Relaxed structures from a DFT study of these cases:
- an O vacancy near the interface of amorphous HfO2 on amorphous In3GaZn2O8
- an O vacancy with added H near the interface of amorphous HfO2 on amorphous In3GaZn2O8

They can include metastable forms and reference structures, such as a clean host or a free molecule. Learned potentials proposed many of the starting structures, and made any amorphous part.

A periodic cell (Ga10HHf40In30O159Zn20, charge +3), relaxed in HSE06:
260
Lattice="11 0 0 0 11 0 0 0 26.6804" pbc="T T T"
O 4.374 5.8 0.336
In 1.738 9.247 0.264
O 5.042 0.042 0.548
Ga 0.866 4.074 0.765
O 3.501 8.305 0.751
In 9.682 1.822 0.953
O 10.559 5.407 0.955
Zn 5.047 1.89 1.098
O 0.459 7.791 1.159
O 7.059 5.346 1.443
Zn 6.947 7.433 1.395
O 7.45 9.664 1.466
O 8.901 7.37 1.597
In 9.627 9.414 1.808
In 1.937 0.958 1.905
O 0.624 2.599 1.941
O 0.715 10.233 1.917
O 1.978 5.059 2.003
In 4.861 9.542 1.976
In 3.684 6.543 2.103
Zn 7.22 0.44 2.204
Zn 5.903 4.126 2.325
In 8.926 5.298 2.357
Ga 0.776 6.458 2.429
O 9.247 0.43 2.499
O 3.567 2.186 2.454
O 6.447 2.291 2.499
O 9.2 3.246 2.803
O 5.414 7.646 2.767
O 3.124 10.441 2.97
Zn 3.035 3.843 3.315
O 2.171 7.338 3.352
O 4.646 5.051 3.454
O 5.789 10.735 3.554
O 10.545 5.966 3.699
In 1.54 9.249 3.672
Zn 4.234 0.887 3.847
Zn 7.781 2.424 3.918
O 10.281 9.125 3.937
In 0.011 3.444 4.02
O 7.967 5.673 4.275
O 0.636 1.381 4.381
In 9.965 0.157 4.532
In 5.915 6.551 4.54
In 9.299 7.41 4.726
O 1.885 4.049 4.851
O 7.322 8.118 4.937
O 8.034 0.695 4.969
In 6.632 9.961 5.313
O 3.514 1.512 5.501
O 7.082 3.106 5.638
O 9.834 3.738 5.697
O 1.781 9.267 5.745
Ga 8.109 4.666 5.872
O 4.017 6.963 6.03
In 1.521 1.258 6.262
In 2.607 5.321 6.292
O 6.286 5.458 6.292
O 4.699 9.836 6.334
Ga 3.308 8.603 6.531
O 10.66 0.054 6.596
Zn 5.392 3.61 6.554
O 9.849 7.875 6.694
Ga 4.282 0.563 6.88
In 7.627 1.472 6.923
Zn 0.26 9.169 7
O 7.326 10.458 7.235
O 5.571 1.744 7.457
O 8.77 5.301 7.502
O 3.999 4.436 7.553
O 1.039 5.594 7.591
Zn 5.434 6.593 7.606
In 10.556 4.067 7.696
O 2.734 0.395 7.851
Ga 8.753 7.078 7.911
O 0.819 2.334 7.963
O 9.055 2.361 8.098
O 7.043 7.648 8.302
O 2.759 8.213 8.275
In 10.302 0.625 8.593
O 0.453 9.727 8.947
Zn 1.661 6.713 9.031
In 6.91 9.638 9.064
Zn 2.093 2.055 9.403
In 2.698 9.943 9.426
Zn 5.405 1.323 9.464
O 4.992 6.606 9.525
In 4.457 4.487 9.64
O 4.909 10.418 9.649
O 9.214 7.29 9.742
O 7.256 1.314 9.792
In 8.093 3.301 9.759
O 8.905 10.079 9.768
O 3.984 2.493 9.862
O 10.013 4.38 9.862
O 6.592 4.635 9.91
Ga 10.331 8.875 10.192
O 2.723 5.633 10.313
In 6.913 6.727 10.465
O 10.354 1.19 10.564
O 2.264 0.479 10.719
O 0.556 7.35 10.652
Ga 10.134 5.995 10.839
O 6.464 8.783 10.995
O 1.636 2.929 11.214
In 3.906 7.13 11.212
In 8.447 0.583 11.319
O 3.241 9.03 11.436
Ga 5.103 9.986 11.559
In 10.622 2.995 11.681
Zn 0.718 0.319 11.848
O 8.539 2.798 11.787
In 3.578 1.857 11.91
O 8.395 6.014 11.922
O 10.78 9.536 11.987
O 4.081 3.972 12.112
In 2.099 4.733 12.111
O 5.405 0.782 12.207
O 10.962 5.087 12.256
O 5.524 6.581 12.438
In 1.347 8.201 12.641
H 8.34 6.668 12.673
Zn 8.113 4.207 13.02
O 2.671 6.564 13.1
O 8.061 10.677 13.091
O 10.854 1.426 13.229
Ga 5.037 4.989 13.266
O 2.625 0.941 13.546
O 5.161 9.681 13.491
O 10.735 7.362 13.716
O 6.451 4.027 13.839
In 9.491 9.114 13.783
Zn 6.044 7.944 13.855
O 1.353 3.913 13.983
O 7.96 7.715 14.015
Hf 6.275 0.332 14.223
Zn 3.365 10.257 14.329
Hf 0.019 5.519 14.41
O 9.373 4.33 14.465
O 2.225 8.684 14.549
Hf 1.304 2.096 14.638
Zn 9.734 0.76 14.843
O 4.317 5.222 14.962
O 5.225 1.885 15.11
O 10.786 10.078 15.168
Hf 3.162 6.961 15.285
O 7.934 0.395 15.477
O 4.963 7.867 15.549
Zn 8.28 6.692 15.621
O 10.624 2.216 15.781
Hf 5.827 3.854 15.81
O 1.514 5.874 15.808
O 5.517 10.578 15.982
O 2.518 2.431 16.206
O 10.013 5.901 16.221
O 2.761 10.824 16.154
O 7.531 2.801 16.406
O 6.922 5.446 16.375
Hf 9.351 3.76 16.492
Hf 1.211 9.563 16.644
Hf 4.232 1.137 16.801
O 7.638 7.92 17.04
Hf 5.778 8.861 17.149
O 2.391 7.869 17.15
Hf 7.796 0.96 17.395
O 4.645 3.357 17.357
O 10.716 8.192 17.453
O 0.184 4.099 17.593
Hf 0.64 6.359 17.66
O 9.434 10.687 17.725
Hf 2.066 3.306 17.925
O 5.912 1.213 18.239
O 9.301 2.112 18.219
O 8.674 4.656 18.187
Hf 7.087 5.975 18.352
O 5.264 7.347 18.376
Hf 8.989 8.796 18.391
O 4.444 9.87 18.448
O 7.156 9.996 18.442
O 1.202 10.606 18.406
O 3.357 1.813 18.639
O 2.203 5.177 18.704
O 0.932 2.114 19.127
Hf 10.506 0.55 19.234
O 6.005 4.747 19.318
Hf 5.243 2.937 19.434
Hf 3.639 8.138 19.428
Hf 10.09 3.684 19.471
O 10.705 5.854 19.515
O 8.323 7.164 19.505
O 1.543 7.704 19.735
O 10.002 9.46 20.029
Hf 5.873 10.655 19.993
Hf 2.495 0.658 20.089
O 6.859 2.372 20.447
O 4.521 1.013 20.694
O 9.851 1.95 20.703
O 8.727 4.496 20.733
Hf 1.563 5.777 20.653
O 3.654 6.528 20.663
O 2.714 9.708 20.739
O 5.045 8.994 20.861
O 0.642 0.17 20.994
O 0.526 3.981 21.036
O 4.348 3.657 21.155
Hf 9.316 6.341 21.156
Hf 0.713 9.056 21.194
O 7.314 10.576 21.322
O 2.322 1.901 21.711
O 0.139 6.974 21.872
Hf 7.484 3.44 21.955
Hf 0.34 2.134 22.085
O 8.058 7.612 22.094
Hf 4.433 5.472 22.243
O 6.453 5.186 22.393
O 2.288 5.624 22.549
Hf 3.91 9.127 22.608
Hf 8.237 9.525 22.647
Hf 4.172 2.13 22.66
O 1.98 8.553 22.826
O 10.25 9.393 22.805
O 4.241 0.02 23.117
O 8.918 5.398 23.084
O 6.218 2.326 23.237
O 8.9 2.628 23.26
O 4.818 7.372 23.265
O 4.073 4.031 23.648
O 0.624 0.676 23.721
O 0.443 3.243 23.815
Hf 7.31 6.584 23.802
Hf 1.382 6.854 23.835
O 8.642 10.916 24.245
O 7.327 8.646 24.259
Hf 9.744 4.218 24.545
O 3.238 1.811 24.567
Hf 7.564 1.706 24.673
Hf 10.541 10.247 24.689
O 10.973 5.905 24.932
O 3.756 9.197 24.851
O 6.163 0.201 24.962
O 5.791 5.817 25
O 2.846 6.302 25.056
Hf 4.155 0.109 25.268
Hf 1.196 1.91 25.256
O 0.617 8.5 25.257
O 8.065 3.509 25.48
O 8.455 6.255 25.504
Hf 3.877 4.355 25.613
Hf 4.526 7.4 25.59
Hf 7.345 9.89 26.058
O 10.879 0.581 26.192
O 10.627 3.139 26.219
O 9.342 9.156 26.232
O 2.199 3.509 26.294
Zn 6.824 4.728 26.302
Hf 10.079 7.115 26.379
O 2.403 0.292 26.515
O 5.3 3.249 26.469
O 6.072 8.324 26.543
O 7.985 0.964 26.643

A periodic cell (Ga10Hf40In30O160Zn20), relaxed in r2SCAN:
260
Lattice="11 0 0 0 11 0 0 0 26.6804" pbc="T T T"
O 4.37 5.711 0.318
In 1.747 9.235 0.261
O 5.064 10.992 0.503
Ga 0.87 4.06 0.744
O 3.504 8.244 0.727
In 9.655 1.815 0.946
O 10.541 5.372 0.911
Zn 5.062 1.862 1.065
O 0.461 7.75 1.141
O 7.014 5.293 1.435
Zn 6.936 7.389 1.389
O 7.431 9.63 1.459
O 8.887 7.327 1.555
In 9.629 9.37 1.81
O 0.591 2.59 1.898
O 0.723 10.195 1.902
In 1.9 0.95 1.998
O 1.97 5.018 2.013
In 4.869 9.51 1.97
In 3.688 6.479 2.096
Zn 7.24 0.393 2.258
In 8.905 5.276 2.339
O 3.582 2.178 2.422
Zn 5.927 4.091 2.447
Ga 0.78 6.436 2.434
O 9.254 0.391 2.48
O 6.438 2.249 2.471
O 9.161 3.209 2.747
O 5.419 7.602 2.739
O 3.149 10.422 2.977
Zn 3.03 3.788 3.376
O 2.18 7.3 3.359
O 4.62 5.014 3.496
O 5.809 10.704 3.541
O 10.548 5.893 3.689
In 1.552 9.227 3.7
Zn 4.29 0.89 3.828
Zn 7.784 2.408 3.91
O 10.29 9.071 3.919
In 10.982 3.443 3.993
O 0.709 1.337 4.272
O 7.929 5.647 4.252
In 9.997 0.13 4.533
In 5.879 6.562 4.581
In 9.307 7.372 4.763
O 8.05 0.7 4.947
O 1.86 3.944 4.908
O 7.326 8.1 4.953
In 6.66 9.961 5.339
O 3.598 1.579 5.466
O 7.022 3.103 5.584
O 9.784 3.71 5.679
O 1.8 9.232 5.767
Ga 8.063 4.66 5.875
O 4.077 6.991 6.024
In 1.56 1.408 6.211
In 2.585 5.358 6.275
O 6.273 5.434 6.338
O 4.723 9.857 6.358
Zn 5.323 3.593 6.514
O 10.722 0.106 6.57
Ga 3.339 8.612 6.558
O 9.861 7.931 6.718
Ga 4.293 0.592 6.872
In 7.631 1.507 6.913
Zn 0.289 9.207 7.013
O 7.393 10.477 7.244
O 5.576 1.77 7.479
O 3.926 4.386 7.54
O 8.767 5.344 7.487
O 0.999 5.67 7.575
Zn 5.466 6.653 7.608
In 10.547 4.112 7.688
O 2.729 0.452 7.823
Ga 8.757 7.123 7.924
O 0.826 2.396 7.966
O 9.059 2.417 8.096
O 7.044 7.7 8.301
O 2.785 8.228 8.304
In 10.314 0.666 8.571
Zn 1.633 6.757 9.026
O 0.463 9.76 8.957
In 6.903 9.697 9.081
Zn 2.085 2.11 9.408
In 2.682 9.995 9.416
Zn 5.388 1.365 9.465
O 4.981 6.657 9.507
In 4.439 4.524 9.603
In 8.065 3.341 9.743
O 4.878 10.459 9.668
O 7.242 1.32 9.762
O 9.194 7.327 9.769
O 8.911 10.11 9.777
O 3.968 2.521 9.884
O 10.009 4.424 9.882
O 6.563 4.674 9.941
Ga 10.327 8.911 10.207
O 2.697 5.661 10.307
In 6.905 6.774 10.493
O 10.361 1.236 10.555
O 2.246 0.529 10.726
O 0.558 7.396 10.672
Ga 10.14 6.043 10.848
O 6.442 8.826 11.019
O 1.624 2.972 11.231
In 3.875 7.186 11.185
In 8.444 0.629 11.31
O 3.195 9.087 11.472
Ga 5.076 10.025 11.577
In 10.6 3.049 11.675
Zn 0.696 0.347 11.841
O 8.51 2.83 11.784
In 3.574 1.882 11.933
O 8.372 5.984 11.922
O 10.75 9.574 12.01
O 4.066 3.991 12.143
In 2.095 4.779 12.131
O 5.412 0.81 12.24
O 10.955 5.157 12.287
O 5.488 6.609 12.425
In 1.356 8.283 12.684
Zn 8.112 4.259 13.022
O 8.205 6.995 13.047
O 2.665 6.606 13.14
O 8.053 10.72 13.073
O 10.836 1.457 13.221
Ga 5.042 5.018 13.268
O 5.135 9.669 13.492
O 2.608 0.942 13.568
In 9.397 9.051 13.749
O 6.454 4.044 13.84
O 10.806 7.441 13.841
Zn 6.175 7.943 13.76
O 1.34 3.94 14.005
Hf 6.311 0.279 14.224
Zn 3.389 10.273 14.331
Hf 0 5.559 14.427
O 9.395 4.295 14.455
Hf 1.28 2.115 14.635
O 2.239 8.714 14.629
Zn 9.751 0.732 14.8
O 7.7 8.519 14.824
O 4.308 5.205 14.975
O 5.256 1.873 15.113
O 10.835 10.103 15.153
Hf 3.179 6.953 15.29
O 7.964 0.475 15.47
O 4.963 7.839 15.529
Zn 8.239 6.788 15.582
O 10.614 2.203 15.796
Hf 5.838 3.853 15.804
O 1.506 5.881 15.836
O 5.546 10.571 16.006
O 2.528 2.432 16.187
O 9.964 5.922 16.22
O 2.788 10.825 16.173
O 6.965 5.438 16.352
O 7.526 2.82 16.451
Hf 9.347 3.763 16.468
Hf 1.216 9.567 16.589
Hf 4.26 1.119 16.787
Hf 5.839 8.803 17.079
O 2.422 7.855 17.206
O 7.631 7.774 17.252
Hf 7.815 0.944 17.389
O 4.639 3.378 17.358
O 10.725 8.194 17.451
O 0.193 4.101 17.575
Hf 0.645 6.369 17.67
O 9.466 10.658 17.711
Hf 2.089 3.304 17.904
O 5.923 1.21 18.231
O 9.311 2.086 18.232
O 8.69 4.63 18.204
O 5.231 7.32 18.331
Hf 7.143 5.951 18.361
Hf 9.003 8.777 18.413
O 4.475 9.848 18.409
O 7.192 9.997 18.418
O 1.223 10.601 18.402
O 3.364 1.799 18.623
O 2.222 5.169 18.707
O 0.935 2.116 19.111
Hf 10.522 0.53 19.217
O 5.992 4.756 19.336
Hf 3.615 8.119 19.319
Hf 5.254 2.938 19.412
Hf 10.118 3.656 19.458
O 10.714 5.819 19.52
O 8.358 7.127 19.571
O 1.503 7.68 19.714
Hf 5.881 10.627 19.952
Hf 2.508 0.629 20.06
O 9.998 9.451 20.05
O 6.871 2.37 20.437
Hf 1.572 5.758 20.644
O 3.647 6.549 20.642
O 4.537 0.989 20.674
O 9.863 1.921 20.707
O 8.754 4.454 20.733
O 2.727 9.677 20.7
O 5.07 8.973 20.825
O 0.659 0.145 20.988
O 0.544 3.959 21.044
O 4.314 3.638 21.113
Hf 9.333 6.3 21.181
Hf 0.725 9.037 21.183
O 7.325 10.558 21.298
O 2.33 1.873 21.689
O 0.149 6.951 21.882
Hf 7.503 3.419 21.951
Hf 0.353 2.102 22.083
O 8.074 7.587 22.11
Hf 4.441 5.455 22.187
O 6.454 5.157 22.367
O 2.304 5.61 22.537
Hf 4.176 2.103 22.629
Hf 3.935 9.088 22.558
Hf 8.242 9.509 22.634
O 1.998 8.536 22.807
O 10.26 9.369 22.797
O 8.898 5.353 23.088
O 4.229 10.984 23.082
O 6.213 2.303 23.211
O 4.846 7.335 23.243
O 8.911 2.59 23.26
O 4.074 4.014 23.598
O 0.635 0.644 23.717
O 0.464 3.218 23.801
Hf 7.292 6.567 23.804
Hf 1.384 6.839 23.825
O 7.306 8.64 24.24
O 8.642 10.907 24.222
O 3.241 1.797 24.531
Hf 9.759 4.173 24.534
Hf 7.544 1.686 24.672
Hf 10.53 10.22 24.687
O 3.771 9.16 24.835
O 6.155 0.166 24.914
O 10.966 5.877 24.9
O 5.783 5.761 24.988
O 2.839 6.272 25.041
Hf 4.148 0.081 25.244
O 0.616 8.472 25.239
Hf 1.203 1.864 25.269
O 8.069 3.493 25.479
O 8.435 6.264 25.492
Hf 3.897 4.285 25.571
Hf 4.516 7.354 25.584
Hf 7.318 9.869 26.055
O 10.868 0.544 26.189
O 10.632 3.103 26.183
O 9.323 9.131 26.208
O 5.33 3.113 26.316
O 2.203 3.49 26.27
Zn 6.792 4.666 26.311
Hf 10.073 7.089 26.355
O 2.408 0.289 26.492
O 6.079 8.263 26.518
O 7.965 0.935 26.619
